Relaxed surfaces of KLiSi10O21 (P2/c)

Miller indices refer to the conventional cell with roughly a = 7.2 Å, b = 24.4 Å, c = 5.2 Å, beta = 102.7°. A slab's termination, or an adsorbate's site, needn't be the most stable one. Unless it was free, the lattice is the bulk crystal's, which may come from another functional.

A (031) slab (10 K, 10 Li, 210 O and 100 Si atoms), relaxed in r2SCAN+rVV10 with the first 72 atoms held:
330
Lattice="7.0336 0 0 -3.3416 28.6201 0 0 0 38.2931" pbc="T T F"
O 2.481 15.309 16.582
O 3.097 20.467 16.823
O 5.402 5.109 16.943
O 3.743 25.556 17.073
O -0.986 10.198 17.194
O -0.37 15.356 17.434
K -0.923 28.246 17.623
Si 1.462 5.196 17.684
O 0.244 20.521 17.683
O 0.374 1.547 17.784
Si 2.084 10.351 17.919
O 0.824 25.745 17.919
Li 5.935 0.249 18.01
O 3.034 4.996 17.995
O 0.999 6.681 18.109
Si 2.699 15.514 18.166
Si 4.606 4.805 18.313
O 3.649 10.177 18.251
O 1.608 11.825 18.375
Si 3.315 20.679 18.405
O 4.265 15.343 18.497
O 0.666 4.103 18.563
Si 5.214 9.957 18.554
O 2.224 16.989 18.62
O 1.251 9.239 18.738
O -2.154 20.51 18.744
Si 3.895 25.917 18.659
O 4.781 3.261 18.767
Si -1.203 15.122 18.796
O 2.845 22.164 18.837
Si 0.818 2.521 18.941
O 1.866 14.396 18.979
Si -0.589 20.282 19.045
O 3.451 27.386 19.02
O 5.431 8.443 19.07
O -1.538 25.785 19.057
O 2.419 2.222 19.236
Si 1.469 7.726 19.248
O 2.483 19.564 19.223
O 4.463 0.622 19.273
O -0.986 13.611 19.314
Si 0.062 25.487 19.352
O 5.069 5.844 19.456
O 3.034 7.497 19.549
Si 2.083 12.885 19.497
O 3.133 24.747 19.526
Si 4.019 2.09 19.634
O -0.371 18.769 19.555
O 5.69 11.018 19.673
Si 2.699 18.051 19.739
O 0.214 23.904 19.73
O 3.649 12.665 19.797
Si 4.599 7.328 19.888
O -0.728 16.182 19.918
O 4.265 17.83 20.042
Si 3.308 23.202 19.981
Si 5.215 12.494 20.127
O -0.119 21.327 20.184
O -2.154 23.011 20.298
Li 1.978 27.758 20.283
O 0.056 2.262 20.374
Si -1.204 17.656 20.374
O 0.506 26.461 20.509
O 0.637 7.486 20.61
Si -0.582 22.811 20.609
K -1.538 28.381 20.67
O 1.25 12.651 20.859
O 1.866 17.809 21.099
O 4.171 2.452 21.22
O 2.512 22.898 21.35
O 4.817 7.54 21.47
O 5.433 12.699 21.711
O 3.672 15.595 7.692
O 1.221 10.424 8.436
K 5.196 5.228 8.526
O -0.22 19.836 8.522
O -2.48 25.3 8.583
O 5.49 10.375 9.04
Si 4.168 15.808 9.11
O 2.391 20.786 9.07
Si 1.082 19.868 9.281
O 5.732 2.923 9.421
O 2.984 6.666 9.402
Si 3.979 10.566 9.436
O -1.148 15.571 9.395
Si 0.142 10.15 9.5
O 0.207 25.951 9.458
Li 1.5 5.655 9.691
O 3.456 12.039 9.656
Si -1.527 25.743 9.688
O 3.932 17.288 9.817
O 3.239 9.355 10.094
O -2.602 22.35 10.129
O 0.138 8.666 10.195
Si 0.147 15.27 10.173
O 1.841 3.905 10.293
O 3.577 14.728 10.253
Si 3.366 21.153 10.336
O -1.894 27.18 10.398
Si 3.374 7.744 10.463
O 0.7 13.82 10.459
Si 1.34 25.574 10.463
O 1.361 18.973 10.615
O 1.627 1.18 10.726
Si 2.429 2.544 10.662
O -0.037 6.017 10.686
Si 3.829 13.234 10.722
O 4.178 19.841 10.75
O 0.21 11.169 10.823
Si 5.616 2.332 10.851
O 4.92 7.554 10.898
O 0.927 16.404 10.944
O 1.663 24.098 10.895
Si 4.409 18.264 10.974
O -1.343 24.666 10.96
O 5.804 0.678 11.085
Si -0.495 7.484 11.083
O 5.393 13.043 11.057
O 3.89 2.435 11.228
Si -1.701 23.124 11.23
Si -0.108 12.635 11.303
O -1.047 18.068 11.252
O 2.124 26.658 11.305
Si -1.443 28.314 11.396
Si 0.512 17.909 11.489
O 2.282 21.609 11.48
O -0.264 22.356 11.455
O 0.133 28.231 11.707
Li 0.508 4.496 11.761
Si 1.256 22.789 11.816
K 4.306 5.091 11.948
O 2.515 7.567 11.86
Si 1.726 28.154 11.908
O 6.246 3.087 12.115
O 3.002 12.879 12.066
O 3.629 17.883 12.349
O -2.582 23.067 12.592
O -0.285 7.765 12.697
O -2.205 28.207 12.807
O 0.204 12.861 12.873
O 0.819 18.01 13.069
Si 2.734 7.853 13.432
O 1.378 23.221 13.367
O 1.645 4.214 13.457
O 1.99 28.24 13.507
Si 3.279 13.038 13.647
K 4.029 2.229 13.729
O 4.316 7.701 13.718
Li 0.208 2.909 13.773
O 2.244 9.333 13.853
Si 3.904 18.173 13.902
Si 5.887 7.489 14.024
O 4.851 12.852 13.953
O 2.826 14.517 14.112
O -1.553 18.012 14.2
Si -2.468 23.331 14.168
O 1.995 6.742 14.343
Si -0.613 12.634 14.252
O 3.455 19.667 14.332
Si -1.924 28.55 14.376
O 6.039 5.944 14.5
O 2.465 11.908 14.461
Si 0.017 17.796 14.47
Si 2.114 5.147 14.648
O -0.929 23.174 14.591
O 4.076 24.823 14.555
O -0.328 28.319 14.703
O 1.04 1.405 14.781
O -0.383 11.133 14.793
O 3.078 17.094 14.771
Si 0.645 22.942 14.787
O 3.709 4.772 14.933
Si 2.702 10.396 14.976
O 0.242 16.295 15.017
O 3.688 22.235 14.964
Si 1.277 28.075 14.985
O 5.875 3.315 15.081
O -0.709 8.527 15.184
Si 3.313 15.568 15.232
O 4.267 10.185 15.282
O 0.88 21.426 15.272
O -2.693 27.403 15.272
Si 5.316 4.756 15.359
O -0.123 13.707 15.356
O 4.882 15.356 15.516
Si 3.928 20.716 15.463
O 1.469 26.529 15.457
Si 5.833 10.003 15.608
O 0.506 18.862 15.583
Si -2.494 25.857 15.705
Si -0.586 15.176 15.842
O -1.536 20.507 15.763
O 1.148 23.979 15.917
Li 6.584 1.788 16.01
O -0.918 25.666 16.021
O 5.064 0.512 16.077
O 1.341 4.892 16.09
Si 0.03 20.32 16.09
O 1.865 10.155 16.335
Si 0.653 25.455 16.335
K 2.924 2.454 16.463
K -2.044 25.553 21.83
Si 0.227 2.552 21.958
O -0.985 17.853 21.958
Si 0.85 7.688 22.203
O -0.461 23.115 22.203
O 2.85 27.495 22.216
O 1.799 2.342 22.272
Li 1.33 26.219 22.283
O -0.268 4.029 22.376
O 2.416 7.501 22.53
Si 1.466 12.832 22.451
Si 3.375 2.15 22.589
O 0.374 9.146 22.71
Si 2.08 18.004 22.685
O 6.445 1.478 22.836
Si 3.986 7.291 22.83
O 3.032 12.652 22.777
O 1.003 14.3 22.937
Si 2.598 23.251 22.934
O 3.573 0.604 23.021
O 0 6.581 23.021
O 3.647 17.822 23.011
Si 4.601 12.439 23.061
O 1.59 19.48 23.109
O 2.039 24.693 23.212
O 4.226 5.773 23.329
O 0.638 11.712 23.276
Si -1.821 17.612 23.317
Si 3.295 28.552 23.308
O 4.205 23.236 23.36
Si 0.235 5.065 23.506
O 4.836 10.913 23.522
O 1.263 16.874 23.5
O -0.16 26.603 23.513
Si -1.234 22.86 23.645
O -2.134 28.309 23.59
O 3.838 3.184 23.738
O 1.809 4.833 23.702
Si 0.863 10.211 23.823
O -1.585 16.099 23.832
O 1.875 22.063 23.794
Si -0.537 28.078 23.917
O 4.459 8.341 23.961
Si 1.494 15.374 24.041
O -1.115 21.265 23.95
Si 3.348 4.676 24.125
O 2.433 9.995 24.093
O 5.088 13.49 24.182
O 3.063 15.156 24.341
Si 2.027 20.518 24.269
Si 4.009 9.834 24.391
O -1.363 18.674 24.44
Li 0.672 25.099 24.52
Si 4.635 14.969 24.646
O 3.597 20.306 24.575
K 3.885 25.779 24.564
O -0.764 23.793 24.836
O 2.582 28.388 24.786
O -0.498 4.787 24.926
Si -1.854 20.154 24.861
O 0.061 9.997 25.224
O 0.676 15.146 25.42
O -0.256 28.421 25.487
O 1.165 20.243 25.597
O 3.463 4.94 25.702
O 4.285 10.125 25.944
O 4.911 15.129 26.227
O 1.668 24.921 26.178
K 3.608 22.917 26.346
O -1.635 20.44 26.433
Si 2.846 28.473 26.385
Si -0.376 5.219 26.477
Li 0.372 23.511 26.532
O -2.595 28.396 26.586
O 1.144 5.652 26.838
O 5.632 6.399 26.813
Si 0.368 10.098 26.804
Si -1.019 28.314 26.897
O 5.79 1.35 26.988
O 1.927 9.939 27.041
Si 0.988 15.373 26.99
Si 2.581 4.884 27.063
O 4.024 25.572 27.065
O 2.521 14.964 27.236
Si 1.375 20.523 27.21
O 2.11 27.329 27.208
O 2.223 3.341 27.333
Si 3.505 9.743 27.319
O -0.047 11.604 27.349
O 6.251 3.909 27.398
O 2.994 20.454 27.395
Si 2.298 25.676 27.443
O 3.736 8.166 27.544
O 0.671 16.839 27.47
Si 4.085 14.773 27.572
O 0.917 21.991 27.607
Si -1.548 25.463 27.631
O -0.746 26.828 27.567
O -0.481 9.035 27.678
Si 6.574 2.433 27.83
O 0.181 14.187 27.834
Si 4.54 20.263 27.83
O 2.774 0.827 27.895
Si 4.547 6.855 27.957
O 4.337 13.279 28.04
O -0.961 24.102 28
Si 0.733 12.738 28.12
O 0.742 19.341 28.098
O 3.482 5.657 28.164
O 4.675 18.652 28.199
O 3.981 10.719 28.477
Si 2.407 2.265 28.605
O 4.457 15.968 28.637
Li -0.62 22.353 28.602
O 0.673 2.056 28.835
Si 0.738 17.858 28.793
O 2.028 12.436 28.898
Si 3.935 17.442 28.857
O -2.103 21.341 28.891
O 2.181 25.084 28.872
Si -0.202 8.139 29.012
O 5.523 7.221 29.223
Si 3.746 12.199 29.184
O 2.424 17.632 29.253
O 3.36 2.707 29.71
O 1.1 8.172 29.771
K 2.717 22.779 29.767
O -0.341 17.583 29.857
O 4.241 12.413 30.601

A (11-2) slab (10 K, 10 Li, 210 O and 100 Si atoms), relaxed in r2SCAN+rVV10 with the first 156 atoms held:
330
Lattice="13.7888 0 0 6.5479 24.4444 0 0 0 30.065" pbc="T T F"
Si 9.746 8.884 12.033
O 16.903 23.167 12.017
O 15.001 7.268 12.069
O 10.008 23.655 12.068
O 8.107 8.96 12.248
Si 13.403 7.239 12.296
O 5.884 10.3 12.32
Si 6.468 8.841 12.441
K 15.001 10.286 12.388
O 12.754 18.583 12.411
O 3.46 3.206 12.491
O 10.354 3.703 12.546
O 10.331 10.285 12.457
O 12.778 12 12.499
Si 16.64 13.444 12.515
O 5.86 19.079 12.466
O 3.436 11.986 12.637
K 8.107 11.999 12.569
O 15.001 13.325 12.709
Si 9.705 15.047 12.66
O 10.31 7.639 12.929
Si 13.363 13.401 12.923
O 8.107 15.017 12.888
O 19.648 23.075 12.888
O 12.754 23.563 12.94
O 3.413 8.242 13.001
O 5.923 16.499 13.049
O 10.291 16.5 13.04
Si 9.701 18.004 12.981
Si 6.509 14.999 13.116
Si 16.595 19.524 13.139
O 8.107 17.945 13.197
O 6.206 3.114 13.361
O 13.101 3.611 13.412
Si 6.513 17.957 13.421
O 15.001 19.527 13.364
Si 16.595 22.493 13.45
O 17.181 20.988 13.485
O 10.308 13.87 13.596
Si 13.408 19.477 13.584
O 12.822 20.981 13.552
Si 9.7 24.015 13.61
Li 11.728 10.88 13.742
O 17.204 14.475 13.651
O 15.001 22.44 13.672
Li 4.833 11.136 13.769
O 8.107 24.02 13.839
Si 3.153 2.539 13.927
O 13.145 7.541 13.86
O 6.253 8.146 13.915
Si 13.408 22.445 13.9
O 3.738 1.034 13.959
O 13.169 1.027 14.026
O 1.559 2.488 14.147
Si 10.048 4.058 14.09
O 17.249 18.404 14.099
O 10.354 18.901 14.149
Si 6.514 23.967 14.061
O 8.454 4.07 14.314
Si 13.754 2.492 14.372
Si 10.052 7.017 14.395
Si 6.859 4.012 14.53
O 6.27 5.515 14.471
O 10.637 5.516 14.462
O 13.147 13.773 14.509
O 8.454 6.998 14.623
Si 3.198 8.614 14.588
O 6.251 14.377 14.582
O 10.355 22.897 14.571
O 17.249 23.385 14.622
O 15.348 8.69 14.802
Si 6.855 6.969 14.851
K 8.454 10.016 14.942
O 13.125 10.03 14.874
O 10.701 2.936 15.045
Si 13.709 8.571 14.996
O 3.783 10.015 15.011
O 6.206 18.313 14.965
O 13.101 18.809 15.02
O 3.806 3.433 15.1
O 6.23 11.73 15.054
K 15.348 11.729 15.123
Si 10.092 13.175 15.069
O 10.677 11.716 15.191
Si 16.946 14.777 15.214
O 8.454 13.056 15.263
O 15.348 14.747 15.442
O 13.1 22.805 15.443
O 3.762 7.369 15.483
Si 6.815 13.131 15.477
Si 16.942 17.734 15.535
O 19.995 23.293 15.494
O 10.654 7.972 15.556
O 13.164 16.229 15.603
O 17.532 16.23 15.594
Si 13.75 14.729 15.671
Si 10.047 19.254 15.693
O 15.348 17.676 15.751
O 13.447 2.844 15.916
O 8.454 19.258 15.918
O 6.553 3.342 15.966
Si 13.754 17.688 15.975
O 10.633 20.719 16.039
Si 10.047 22.223 16.004
Si 6.86 19.207 16.138
O 6.274 20.711 16.106
O 3.76 13.6 16.15
O 10.656 14.205 16.206
O 8.454 22.17 16.226
Si 16.941 23.745 16.165
Li 5.18 10.61 16.296
Li 12.074 10.866 16.323
O 6.597 7.271 16.414
O 15.348 23.75 16.393
O 10.979 0.764 16.513
Si 10.394 2.269 16.481
O 13.494 7.876 16.469
Si 6.86 22.175 16.455
O 6.621 0.757 16.58
Si 3.5 3.788 16.644
Si 13.755 23.697 16.615
O 8.8 2.218 16.701
O 10.701 18.134 16.653
O 17.595 18.632 16.704
Si 7.207 2.222 16.926
O 1.906 3.8 16.868
Si 3.504 6.747 16.949
O 4.089 5.246 17.016
O 13.511 5.245 17.026
Si 14.1 3.742 17.084
Si 10.439 8.344 17.142
O 6.599 13.503 17.064
O 13.492 14.107 17.136
O 17.596 22.627 17.125
O 1.906 6.729 17.177
O 10.701 23.115 17.177
Si 14.096 6.699 17.405
O 8.8 8.42 17.356
O 6.577 9.76 17.428
Si 7.161 8.301 17.55
K 15.694 9.746 17.496
O 13.447 18.043 17.519
O 4.153 2.666 17.599
O 11.023 9.746 17.566
O 13.471 11.46 17.608
Si 3.544 12.905 17.624
O 6.553 18.54 17.574
O 11.047 3.163 17.654
O 4.129 11.446 17.745
K 8.8 11.46 17.677
O 15.694 12.786 17.817
Si 10.398 14.507 17.769
Si 14.056 12.862 18.032
O 8.8 14.477 17.996
O 6.552 22.535 17.997
O 13.447 23.023 18.048
K 14.335 14.653 7.207
Li 11.756 6.013 8.313
O 1.171 3.298 8.441
O 12.529 4.445 8.422
K 6.395 10.394 8.361
O 6.714 24.416 8.397
O 12.769 7.602 8.489
O 16.319 15.085 8.517
O 4.176 3.419 8.703
O 9.144 6.096 8.691
O 7.058 4.174 8.875
O 4.589 8.449 8.898
Si 13.409 3.388 9.123
Si 2.59 3.058 9.218
O 7.176 7.849 9.219
O 15.228 8.604 9.189
O 12.656 1.898 9.294
Si 5.467 4.27 9.423
O 5.227 5.895 9.423
O 11.545 14.361 9.433
Si 1.415 0.067 9.47
Si 12.68 0.32 9.478
Si 8.433 4.811 9.533
Si 13.741 8.132 9.538
O 2.282 1.443 9.648
O 8.985 23.296 9.604
Si 3.104 8.806 9.675
O 6.128 12.479 9.671
O 8.292 14.142 9.682
Si 8.562 7.173 9.841
Si 5.628 7.439 9.755
O 5.781 18.683 9.772
O 11.427 19.189 9.842
O 17.764 24.134 9.798
O 9.596 3.75 9.932
O 14.145 14.804 9.904
Si 10.026 13.829 10.023
Si 15.816 15.103 9.98
O 2.541 4.213 10.349
O 3.162 10.226 10.29
O 10.021 12.307 10.343
Si 6.866 13.686 10.265
O 14.119 18.711 10.296
O 12.33 23.185 10.286
O 3.178 7.424 10.51
O 9.654 8.217 10.462
Si 12.648 15.131 10.474
O 12.383 16.744 10.48
O 8.231 19.658 10.482
Si 9.881 19.704 10.532
O 15.829 16.655 10.694
O 10.299 21.241 10.748
O 6.621 24.099 10.672
O 13.627 3.593 10.75
O 8.068 5.884 10.774
Si 15.509 18.165 10.82
Si 12.499 18.345 10.777
Si 6.443 19.563 10.834
O 5.579 3.698 10.916
O 5.95 21.215 10.885
O 14.831 24.171 10.906
Si 9.498 22.593 11.003
Si 16.446 24.317 10.971
O 13.11 8.341 11.054
O 16.664 14.215 11.063
O 10.056 14.96 11.148
O 10.219 1.441 11.303
O 5.793 7.815 11.328
Li 4.454 11.143 11.27
Si 13.102 24.024 11.318
Si 9.576 2.918 11.353
Li 11.295 11.542 11.422
O 6.084 1.166 11.462
O 16.602 19.062 11.536
O 8.01 2.891 11.631
O 10.178 18.58 11.627
Si 6.572 22.52 11.557
O 6.2 14.162 11.684
Si 6.432 2.659 11.834
O 8.107 22.173 11.763
Si 2.73 4.464 11.905
O 12.779 5.812 11.914
Si 2.826 7.147 12.031
O 12.689 14.599 12.012
Si 13.583 4.399 12.109
O 3.559 5.763 12.341
O 1.3 4.75 12.56
O 8.713 16.996 17.505
O 6.454 15.983 17.724
Si 7.187 14.599 18.034
Si 10.219 17.346 17.956
O 11.113 7.147 18.053
O 11.023 15.933 18.151
Si 7.283 17.282 18.16
Si 17.369 19.087 18.231
O 8.454 24.017 18.302
O 13.623 3.166 18.438
O 3.813 7.584 18.381
O 15.791 18.854 18.434
O 7.199 2.684 18.529
Si 9.988 23.67 18.508
Li 12.507 10.204 18.643
O 17.718 20.58 18.603
O 4.219 13.93 18.737
Si 14.225 18.827 18.712
Si 17.247 22.167 18.747
Li 5.559 10.603 18.795
O 13.583 20.305 18.762
O 13.745 6.786 18.917
O 7.138 7.531 19.002
O 10.691 13.405 19.011
O 18.222 18.048 19.149
Si 13.904 21.873 19.094
Si 7.063 23.597 19.062
O 4.063 0.531 19.18
Si 3.57 2.183 19.232
Si 8.293 3.581 19.245
O 15.518 22.019 19.159
O 13.503 0.505 19.317
Si 11.303 3.401 19.288
O 15.733 15.861 19.291
O 10.175 18.153 19.315
O 7.972 5.091 19.371
O 9.939 22.091 19.393
Si 13.921 2.041 19.533
O 1.782 2.087 19.583
O 11.419 5.002 19.585
Si 11.154 6.615 19.591
O 14.147 13.529 19.603
O 6.835 14.322 19.555
O 13.78 9.439 19.722
O 7.472 17.533 19.716
O 9.683 3.035 19.769
Si 3.147 8.06 19.8
O 6.85 11.519 19.775
O 18.019 23.005 19.779
Si 13.775 7.917 20.042
Si 7.986 6.643 20.085
O 14.205 17.996 20.133
O 12.374 2.556 20.223
O 9.657 6.942 20.161
Si 15.239 14.573 20.224
O 4.231 3.062 20.293
Si 4.385 14.307 20.31
O 12.585 22.056 20.267
O 15.509 7.604 20.384
O 3.885 9.267 20.394
Si 6.909 12.939 20.39
O 7.73 20.302 20.417
Si 10.061 13.614 20.527
Si 15.369 16.935 20.532
O 7.576 22.895 20.461
O 12.257 7.385 20.632
O 4.786 15.851 20.642
Si 18.335 17.475 20.642
Si 11.122 21.425 20.587
Si 8.598 21.679 20.595
O 16.626 13.897 20.846
Si 7.422 18.688 20.847
O 11.146 19.848 20.771
O 8.573 13.142 20.876
Si 10.392 18.357 20.942
O 5.424 13.297 21.167
O 16.744 17.572 21.19
O 14.657 15.65 21.374
O 5.837 18.327 21.362
O 7.482 6.661 21.548
O 11.032 14.144 21.576
O 11.272 17.301 21.643
O 8.842 18.448 21.624
K 3.617 11.352 21.704
O 9.847 21.775 21.668
Li 12.046 15.733 21.752
K 9.467 7.092 22.858
